Relaxed point defects in ScNb2Si2 (P4/mbm)

Each is one defect in a periodic cell, named by the atoms that it adds and removes. Nearby atoms may have rearranged, and its site needn't be the most stable one. Unless it was free, the lattice is the bulk crystal's, which may come from another functional.

One Sc vacancy (Nb24Sc11Si24), relaxed in r2SCAN:
59
Lattice="6.8978 6.8978 0 -6.8978 6.8978 0 0 0 10.3658" pbc="T T T"
Si 0.825 2.525 0
Sc -3.449 3.449 0
Sc 3.449 3.449 0
Si -0.842 4.306 0
Si -4.372 6.072 0
Si 2.591 6.056 0
Sc 0 6.898 0
Si -2.591 7.74 0
Si 4.372 7.723 0
Si 0.842 9.489 0
Si -0.825 11.27 0
Nb -1.174 2.292 1.714
Nb 1.17 4.611 1.717
Nb -2.287 5.728 1.717
Nb 4.606 5.724 1.714
Nb -4.606 8.071 1.714
Nb 2.287 8.068 1.717
Nb -1.17 9.184 1.717
Nb 1.174 11.504 1.714
Sc 0 0 3.439
Si 0.857 2.583 3.445
Si -4.315 6.04 3.445
Sc 0 6.898 3.448
Si 4.315 7.755 3.445
Si -0.857 11.213 3.445
Sc -3.449 3.449 3.455
Sc 3.449 3.449 3.455
Si -0.86 4.306 3.451
Si 2.592 6.037 3.451
Si -2.592 7.758 3.451
Si 0.86 9.49 3.451
Nb -1.165 2.278 5.183
Nb 1.161 4.612 5.183
Nb -2.286 5.737 5.183
Nb 4.62 5.733 5.183
Nb -4.62 8.063 5.183
Nb 2.286 8.059 5.183
Nb -1.161 9.184 5.183
Nb 1.165 11.518 5.183
Sc 0 0 6.927
Si 0.857 2.583 6.921
Sc -3.449 3.449 6.911
Sc 3.449 3.449 6.911
Si -0.86 4.306 6.915
Si -4.315 6.04 6.921
Si 2.592 6.037 6.915
Sc 0 6.898 6.917
Si -2.592 7.758 6.915
Si 4.315 7.755 6.921
Si 0.86 9.49 6.915
Si -0.857 11.213 6.921
Nb 1.17 4.611 8.648
Nb -2.287 5.728 8.648
Nb 2.287 8.068 8.648
Nb -1.17 9.184 8.648
Nb -1.174 2.292 8.652
Nb 4.606 5.724 8.652
Nb -4.606 8.071 8.652
Nb 1.174 11.504 8.652

One Nb vacancy (Nb23Sc12Si24), relaxed in r2SCAN:
59
Lattice="6.8978 6.8978 0 -6.8978 6.8978 0 0 0 10.3658" pbc="T T T"
Si 0.858 2.606 0.019
Sc 3.435 3.459 0.022
Si -0.843 4.307 0.019
Sc 0.011 6.884 0.022
Si -2.595 7.751 0.002
Si 0.857 9.485 0.001
Si -0.861 11.204 0.001
Si 2.579 6.028 0.052
Nb -1.188 2.261 1.728
Nb -2.317 5.713 1.728
Nb 4.661 5.774 1.728
Nb -4.634 8.029 1.728
Nb 2.325 8.109 1.728
Nb -1.171 9.176 1.728
Nb 1.166 11.513 1.728
Si 0.858 2.606 3.436
Sc 3.435 3.459 3.433
Si -0.843 4.307 3.436
Si 2.579 6.028 3.403
Sc 0.011 6.884 3.433
Sc -0.002 0.003 3.46
Sc -3.446 3.447 3.46
Si -4.315 6.032 3.469
Si -2.595 7.751 3.453
Si 4.307 7.756 3.481
Si 0.857 9.485 3.454
Si -0.861 11.204 3.454
Nb -1.158 2.291 5.186
Nb 1.176 4.625 5.158
Nb -2.278 5.725 5.18
Nb 4.613 5.733 5.18
Nb -4.622 8.069 5.18
Nb 2.284 8.062 5.18
Nb -1.17 9.176 5.183
Nb 1.162 11.509 5.185
Sc 0.002 0.006 6.911
Si 0.867 2.599 6.911
Sc -3.443 3.451 6.911
Sc 3.449 3.452 6.911
Si -0.85 4.316 6.911
Si -4.306 6.041 6.911
Si 2.594 6.043 6.911
Sc 0.003 6.898 6.911
Si -2.592 7.754 6.911
Si 4.312 7.761 6.911
Si 0.862 9.486 6.911
Si -0.861 11.208 6.911
Nb -1.158 2.291 8.636
Nb -2.278 5.725 8.641
Nb 4.613 5.733 8.641
Nb -4.622 8.069 8.641
Nb 2.284 8.062 8.641
Nb -1.17 9.176 8.638
Nb 1.162 11.509 8.636
Nb 1.176 4.625 8.663
Si 4.307 7.756 10.34
Sc -0.002 0.003 10.362
Sc -3.446 3.447 10.362
Si -4.315 6.032 10.352

One Si vacancy (Nb24Sc12Si23), relaxed in r2SCAN:
59
Lattice="6.8978 6.8978 0 -6.8978 6.8978 0 0 0 10.3658" pbc="T T T"
Sc -0.004 0.007 0
Si 0.861 2.598 0
Sc -3.442 3.445 0
Sc 3.415 3.518 0
Si -0.851 4.31 0
Si -4.302 6.044 0
Sc 0.069 6.864 0
Si 4.226 7.675 0
Si -2.572 7.775 0
Si 0.855 9.476 0
Si -0.871 11.201 0
Nb -1.173 2.276 1.72
Nb -2.28 5.736 1.721
Nb 4.657 5.735 1.746
Nb -4.611 8.067 1.721
Nb 2.286 8.106 1.746
Nb -1.165 9.182 1.726
Nb 1.167 11.514 1.724
Nb 1.122 4.571 1.762
Sc 3.443 3.454 3.45
Si 2.585 6.033 3.388
Sc 0.005 6.892 3.45
Si 0.854 2.585 3.457
Si -0.864 4.303 3.457
Si -4.306 6.041 3.452
Sc 6.896 6.896 3.453
Si -2.587 7.76 3.454
Si 4.303 7.752 3.459
Si 0.864 9.49 3.456
Sc 3.448 10.345 3.453
Si -0.856 11.21 3.456
Nb -1.168 2.281 5.183
Nb 1.174 4.623 5.183
Nb -2.285 5.737 5.183
Nb 4.605 5.732 5.183
Nb -4.61 8.062 5.183
Nb 2.283 8.054 5.183
Nb -1.167 9.18 5.183
Nb 1.171 11.518 5.183
Si 0.854 2.585 6.909
Sc 3.443 3.454 6.916
Si -0.864 4.303 6.909
Si -4.306 6.041 6.913
Sc 0.005 6.892 6.916
Sc 6.896 6.896 6.913
Si -2.587 7.76 6.912
Si 4.303 7.752 6.907
Si 0.864 9.49 6.91
Sc 3.448 10.345 6.913
Si -0.856 11.21 6.91
Si 2.585 6.033 6.978
Nb -1.173 2.276 8.646
Nb 1.122 4.571 8.604
Nb -2.28 5.736 8.644
Nb 4.657 5.735 8.62
Nb -4.611 8.067 8.644
Nb 2.286 8.106 8.62
Nb -1.165 9.182 8.639
Nb 1.167 11.514 8.641
